Relaxed point defects in Cu3AsTe4 (I-42m)

Each is one defect in a periodic cell, named by the atoms that it adds and removes. Nearby atoms may have rearranged, and its site needn't be the most stable one. Unless it was free, the lattice is the bulk crystal's, which may come from another functional.

One interstitial Ar atom (ArAs8Cu24Te32), relaxed in r2SCAN+rVV10 with the lattice free:
65
Lattice="-11.9689 -0.1041 0.0499 -5.9816 5.8407 11.7527 0.1098 23.8005 23.3393" pbc="T T T"
Te -4.713 1.315 1.542
Te -10.494 1.31 1.597
Cu -6.058 2.899 3.005
Cu -11.671 2.838 3.147
Te -4.654 4.439 4.482
Cu -3.013 2.995 5.863
As -11.939 5.869 5.921
As -6.205 5.971 5.954
Te -13.506 4.252 7.449
Te -10.312 7.367 7.452
Te -7.514 4.157 7.58
Cu -2.972 5.959 8.724
Cu -6.018 8.802 8.798
Cu -9.002 5.742 8.899
Cu -11.837 8.787 8.899
Te -7.424 7.229 10.221
Te -13.396 7.263 10.198
As -2.989 8.884 11.725
Cu -11.925 11.783 11.777
As -9.06 8.676 11.862
Ar -7.328 11.903 12.159
Te -13.382 10.327 13.286
Te -10.517 13.204 13.341
Te -7.948 9.651 14.107
Cu -2.995 11.968 14.475
Cu -11.876 14.812 14.705
Cu -9.135 11.83 14.94
Te -13.51 13.373 15.981
Te -7.433 13.366 15.99
Te -4.45 16.242 16.027
Te -16.241 10.307 16.133
Te -10.308 16.246 16.077
Cu -3.007 14.78 17.544
Cu -8.883 14.742 17.594
As -11.915 17.719 17.631
As -6.086 17.69 17.562
Te -4.439 19.253 18.939
Te -10.125 19.243 19.018
Te -10.428 13.309 19.088
Te -13.508 16.075 19.121
Te -7.464 16.113 19.231
Cu -2.998 17.752 20.388
Cu -5.902 20.713 20.413
Cu -8.958 17.674 20.644
Te -13.5 19.546 21.318
Te -10.594 16.241 21.934
Te -7.278 19.147 21.854
Te -16.428 16.267 21.97
Cu -11.06 18.823 22.059
As -8.744 20.836 23.382
As -2.968 20.787 23.351
Cu -11.9 23.692 23.443
Cu -6.03 23.703 23.363
Te -10.392 19.286 24.672
Te -13.374 22.251 24.938
Te -7.328 22.319 25.038
Cu -11.894 20.653 26.255
Cu -3.002 23.752 26.291
Cu -8.954 23.655 26.449
Te -13.461 25.277 27.624
Te -7.449 25.221 27.746
Cu -8.9 26.666 29.278
Cu -17.462 26.636 32.167
Te -10.52 28.151 33.603
Te -16.312 28.272 33.638
